Relaxed structures: Hg0.125Zn0.8125Mg0.0625Te/Al0.125Ga0.875P0.125Sb0.875 on GaSb(110)

Each layer is strained to the substrate's lattice, and an alloy is one quasirandom cell.

Bulk Al0.125Ga0.875P0.125Sb0.875, strained in its (110) plane (2 Al, 14 Ga, 2 P and 14 Sb atoms), relaxed in r2SCAN+rVV10:
32
Lattice="8.6394 0 0 0 12.218 0 0 0 8.475" pbc="T T T"
Sb 2.131 4.548 1.082
Sb 6.506 4.546 1.092
Ga 4.347 6.095 1.088
Ga 8.611 6.135 1.059
Sb 2.127 10.744 1.09
Sb 6.496 10.733 1.074
Ga 4.32 12.207 1.064
Al 8.621 0.127 1.231
Sb 4.343 1.502 3.199
P 8.604 1.493 3.221
Ga 2.007 2.894 3.206
Ga 6.622 2.921 3.185
Sb 4.349 7.683 3.204
Sb 8.614 7.687 3.201
Ga 2.165 9.157 3.186
Ga 6.48 9.285 3.317
Ga 8.509 12.214 5.173
Sb 6.501 4.548 5.268
Sb 2.132 4.552 5.269
Ga 4.321 6.061 5.266
Ga 8.634 6.098 5.291
Sb 2.151 10.749 5.266
P 6.509 10.738 5.263
Ga 4.48 12.098 5.279
Ga 6.505 9.309 7.259
Sb 4.344 1.494 7.386
Sb 8.611 1.5 7.399
Ga 2.153 3.01 7.388
Ga 6.481 3.047 7.415
Sb 4.357 7.666 7.387
Sb 8.61 7.679 7.386
Al 2.148 9.188 7.409

A superlattice of the two layers (4 Al, 28 Ga, 4 Hg, 2 Mg, 4 P, 28 Sb, 32 Te and 26 Zn atoms), relaxed in r2SCAN:
128
Lattice="8.6394 0 0 0 12.218 0 0 0 34.5086" pbc="T T T"
Hg 8.625 0.068 0.963
Zn 4.346 6.153 1.041
Te 2.164 4.567 1.098
Zn 8.612 6.128 1.067
Te 6.395 10.555 1.065
Zn 4.345 12.211 1.127
Te 6.474 4.548 1.155
Te 2.25 10.588 1.188
Zn 6.473 9.043 3.243
Te 4.299 1.473 3.319
Zn 2.165 3.032 3.287
Zn 6.456 2.988 3.305
Te 0.007 7.548 3.309
Te 4.311 7.537 3.306
Zn 2.164 9.044 3.322
Te 0.008 1.54 3.375
Te 6.478 10.67 5.335
Te 6.47 4.616 5.359
Zn 0.033 12.132 5.435
Zn 4.284 12.137 5.449
Te 2.171 4.501 5.477
Zn 0.035 6.044 5.48
Zn 4.285 6.049 5.472
Te 2.158 10.564 5.475
Te 0.089 1.424 7.582
Hg 6.437 3.011 7.642
Mg 6.468 9.099 7.609
Te 4.208 1.333 7.679
Zn 2.173 2.997 7.658
Te 0.052 7.487 7.684
Te 4.263 7.464 7.684
Zn 2.167 9.044 7.656
Te 2.151 4.47 9.867
Zn 0.027 6.037 9.896
Zn 4.284 6.032 9.915
Te 2.249 10.487 9.865
Te 6.371 10.565 9.93
Zn 4.284 12.136 9.907
Te 6.475 4.575 9.959
Hg 0.021 12.167 9.957
Te 4.292 1.458 12.044
Te 0.006 7.57 12.048
Zn 2.162 3.006 12.06
Zn 6.433 2.999 12.06
Te 4.301 7.544 12.089
Zn 2.163 9.062 12.056
Zn 6.464 9.061 12.077
Te 8.627 1.549 12.243
Te 6.464 4.598 14.132
Te 2.169 4.488 14.237
Zn 0.031 6.017 14.182
Te 2.162 10.568 14.215
Te 6.472 10.647 14.186
Zn 4.288 12.125 14.184
Zn 4.284 6.044 14.251
Zn 0.027 12.106 14.298
Te 4.232 1.398 16.367
Te 0.077 7.514 16.379
Te 0.083 1.414 16.485
Zn 2.165 3.054 16.469
Hg 6.457 3.128 16.522
Te 4.239 7.509 16.468
Mg 6.485 9.13 16.499
Zn 2.149 9.178 16.488
Sb 2.134 4.522 18.633
Sb 2.117 10.739 18.584
Ga 4.305 12.192 18.646
Sb 6.521 4.661 18.732
Ga 0.046 6.145 18.689
Sb 6.531 10.811 18.699
Al 0.02 0.159 18.844
Ga 4.29 6.074 18.764
Sb 4.337 1.576 20.728
Ga 2.176 9.258 20.744
P 8.622 1.568 20.793
Ga 2.009 2.963 20.798
Ga 6.63 2.984 20.77
Sb 4.356 7.788 20.772
Sb 8.627 7.793 20.758
Ga 6.49 9.405 20.922
Ga 8.514 0.072 22.743
Sb 2.139 4.635 22.843
Ga 4.328 6.142 22.822
Ga 8.636 6.176 22.837
Sb 2.159 10.833 22.838
Ga 4.489 12.183 22.831
Sb 6.504 4.619 22.851
P 6.514 10.818 22.873
Ga 6.508 9.382 24.848
Sb 4.349 1.576 24.948
Sb 4.361 7.742 24.946
Sb 8.615 7.753 24.946
Sb 8.617 1.589 24.951
Ga 2.16 3.095 24.963
Ga 6.484 3.132 25.005
Al 2.153 9.264 24.978
Ga 4.321 0.066 27.103
Sb 2.138 4.626 27.135
Ga 4.348 6.179 27.122
Ga 8.622 6.215 27.105
Sb 2.13 10.815 27.142
Sb 6.502 10.814 27.12
Al 8.629 0.203 27.235
Sb 6.51 4.633 27.153
Sb 4.344 1.576 29.247
P 8.608 1.569 29.21
Ga 6.627 2.996 29.238
Sb 4.346 7.772 29.23
Ga 2.006 2.969 29.256
Sb 8.619 7.76 29.258
Ga 2.162 9.246 29.259
Ga 6.484 9.361 29.351
Ga 8.506 0.079 31.144
Sb 2.14 4.642 31.314
Sb 6.5 4.646 31.316
Ga 4.32 6.147 31.281
P 6.508 10.819 31.29
Ga 4.481 12.187 31.341
Ga 0.001 6.198 31.377
Sb 2.146 10.835 31.352
Ga 6.486 9.285 33.189
Sb 8.606 1.637 33.285
Ga 2.206 3.031 33.378
Ga 6.436 3.1 33.426
Sb 4.359 7.687 33.42
Al 2.169 9.192 33.44
Sb 4.357 1.493 33.516
Sb 8.608 7.725 33.508
